Relaxed surfaces of GeAs (C2/m)

Miller indices refer to the conventional cell with roughly a = 37.8 Å, b = 3.8 Å, c = 8.2 Å, beta = 107.2°. A slab's termination, or an adsorbate's site, needn't be the most stable one. Unless it was free, the lattice is the bulk crystal's, which may come from another functional.

A (001) slab (20 As and 20 Ge atoms), relaxed in r2SCAN:
40
Lattice="3.7678 0 0 1.8839 18.8328 0 0 0 26.4838" pbc="T T F"
As 3.771 9.87 6.913
As 3.768 2.224 7.616
As 1.885 6.386 7.579
As 1.888 13.309 7.631
As 3.769 17.306 7.605
Ge 1.887 10.911 8.089
Ge 3.77 7.814 8.248
Ge 1.886 18.718 8.275
Ge 1.884 2.665 9.15
Ge 3.773 13.696 9.17
Ge 1.884 5.057 9.678
Ge 3.772 16.068 9.782
Ge 1.887 10.938 10.539
Ge 0.002 0.024 10.688
Ge 3.77 7.851 10.697
As 3.769 5.47 11.207
As 3.772 12.345 11.245
As 1.886 1.444 11.35
As 1.888 16.503 11.324
As 1.885 8.889 11.865
As 3.766 7.414 14.619
As 3.765 14.86 15.134
As 1.88 3.959 15.239
As 1.88 18.633 15.16
As 1.883 10.834 15.277
Ge 1.882 8.453 15.786
Ge 1.882 16.28 15.796
Ge 3.765 5.365 15.944
Ge 1.879 0.236 16.702
Ge 3.768 11.247 16.806
Ge 1.879 2.608 17.314
Ge 3.768 13.639 17.334
Ge 1.882 8.49 18.236
Ge 1.882 16.419 18.209
Ge 3.765 5.393 18.395
As 3.764 2.995 18.853
As 3.766 9.918 18.905
As 1.883 14.08 18.868
As 3.766 17.83 18.879
As 1.88 6.434 19.571
